Relaxed crystal structures

NH4F (P-43m), relaxed in rev-vdW-DF2:
{"group": "P-43m", "cell": {"a": 3.279}, "sites": [["N", "1a", 0, 0, 0], ["H", "4e", 0.1846, 0.1846, 0.1846], ["F", "1b", 0.5, 0.5, 0.5]]}

HCN (Imm2), relaxed in rev-vdW-DF2:
{"group": "Imm2", "cell": {"a": 3.954, "b": 4.705, "c": 4.286}, "sites": [["H", "2a", 0, 0, 0], ["C", "2a", 0, 0, 0.2551], ["N", "2a", 0, 0, 0.5251]]}

NH3F (R-3m), relaxed in rev-vdW-DF2:
{"group": "R-3m", "cell": {"a": 4.426, "c": 14.427}, "sites": [["N", "6c", 0, 0, 0.0502], ["F", "6c", 0, 0, 0.2425], ["H", "18h", -0.1324, 0.1324, 0.0733]]}

(NF4)(HF2) (I-4m2), relaxed in rev-vdW-DF2:
{"group": "I-4m2", "cell": {"a": 4.914, "c": 8.761}, "sites": [["N", "2a", 0, 0, 0], ["H", "2b", 0, 0, 0.5], ["F", "4e", 0, 0, 0.3691], ["F", "8i", 0.2205, 0, 0.0874]]}

(NF4)(HF2) (I-4m2), relaxed in r2SCAN:
{"group": "I-4m2", "cell": {"a": 4.874, "c": 8.67}, "sites": [["N", "2a", 0, 0, 0], ["H", "2b", 0, 0, 0.5], ["F", "4e", 0, 0, 0.3691], ["F", "8i", 0.2199, 0, 0.0872]]}

NH3OF4 (R3), relaxed in rev-vdW-DF2:
{"group": "R3", "cell": {"a": 6.751, "c": 9.372}, "sites": [["F", "3a", 0, 0, 0.02], ["F", "9b", 0.3488, -0.0029, -0.0171], ["H", "9b", 0.2016, -0.0019, -0.0011], ["N", "3a", 0, 0, 0.3863], ["O", "3a", 0, 0, 0.5028]]}

(HF)(NF3) (P21), relaxed in rev-vdW-DF2:
{"group": "P2_1", "cell": {"a": 5.11, "b": 4.019, "c": 8.225, "beta": 103.53}, "sites": [["N", "2a", 0.4176, 0.393, 0.7019], ["F", "2a", 0.432, 0.245, 0.859], ["F", "2a", 0.1937, 0.2323, 0.6028], ["F", "2a", 0.6301, 0.2333, 0.6524], ["F", "2a", 0.0311, 0.1994, 0.0848], ["H", "2a", 0.0076, 0.4075, 0.0179]]}

(HF)3(NF3) (R3), relaxed in rev-vdW-DF2:
{"group": "R3", "cell": {"a": 8.015, "c": 6.631}, "sites": [["N", "3a", 0, 0, 0.092], ["F", "9b", 0.1786, 0.0671, -0.0025], ["F", "9b", 0.2141, 0.114, 0.5354], ["H", "9b", 0.1231, 0.1584, 0.532]]}

(NO2)H3F4 (R3), relaxed in rev-vdW-DF2:
{"group": "R3", "cell": {"a": 6.992, "c": 9.264}, "sites": [["F", "3a", 0, 0, -0.06], ["F", "9b", 0.3133, 0.0071, 0.0486], ["H", "9b", 0.1866, 0.0047, -0.004], ["N", "3a", 0, 0, 0.3928], ["O", "3a", 0, 0, 0.5148], ["O", "3a", 0, 0, 0.2709]]}

(NO2)H3F4 (Cm), relaxed in rev-vdW-DF2:
{"group": "Cm", "cell": {"a": 6.205, "b": 8.595, "c": 5.722, "beta": 118.6}, "sites": [["N", "2a", 0, 0, 0], ["O", "2a", 0.0142, 0, 0.8104], ["O", "2a", 0.9795, 0, 0.185], ["F", "2a", 0.4676, 0, 0.2315], ["F", "2a", 0.5317, 0, 0.6843], ["F", "4b", 0.6472, 0.2246, 0.1316], ["H", "2a", 0.5031, 0, 0.4991], ["H", "4b", 0.5629, 0.137, 0.1662]]}

(NO2)H3F4 (P1), relaxed in rev-vdW-DF2:
{"group": "P1", "cell": {"a": 5.072, "b": 5.105, "c": 5.196, "alpha": 73.28, "beta": 61.13, "gamma": 81.1}, "sites": [["N", "1a", 0, 0, 0], ["H", "1a", 0.0063, 0.6628, 0.5826], ["H", "1a", 0.5256, 0.5045, 0.8964], ["H", "1a", 0.7794, 0.3491, 0.4782], ["O", "1a", 0.2197, 0.1096, 0.8838], ["O", "1a", 0.7838, 0.8838, 0.1139], ["F", "1a", 0.0993, 0.8438, 0.5113], ["F", "1a", 0.3141, 0.5581, 0.0163], ["F", "1a", 0.7128, 0.3071, 0.3441], ["F", "1a", 0.8263, 0.4215, 0.7009]]}

(NO2)H3F4 (C2/m), relaxed in rev-vdW-DF2:
{"group": "C2/m", "cell": {"a": 6.548, "b": 6.2, "c": 5.626, "beta": 98.01}, "sites": [["N", "2c", 0, 0, 0.5], ["O", "4h", 0, 0.1822, 0.5], ["H", "2a", 0, 0, 0], ["F", "4i", 0.1597, 0, 0.1153], ["F", "4i", 0.3453, 0, 0.7701], ["H", "4i", 0.2914, 0, 0.9258]]}

(NO2)H3F4 (P1), relaxed in rev-vdW-DF2:
{"group": "P1", "cell": {"a": 5.616, "b": 4.848, "c": 5.07, "alpha": 89.2, "beta": 113.7, "gamma": 90.78}, "sites": [["N", "1a", 0, 0.422, 0.5], ["O", "1a", 0.2145, 0.3385, 0.5996], ["O", "1a", 0.7857, 0.3345, 0.3957], ["F", "1a", -0.0006, 0.7445, 0.5088], ["F", "1a", 0.0024, 0.1152, 0.0021], ["F", "1a", 0.3751, 0.8184, 0.1614], ["F", "1a", 0.618, 0.814, 0.8582], ["H", "1a", 0.1603, -0.0038, 0.0667], ["H", "1a", 0.4766, 0.8192, 0.04], ["H", "1a", 0.7716, -0.0633, 0.9159]]}
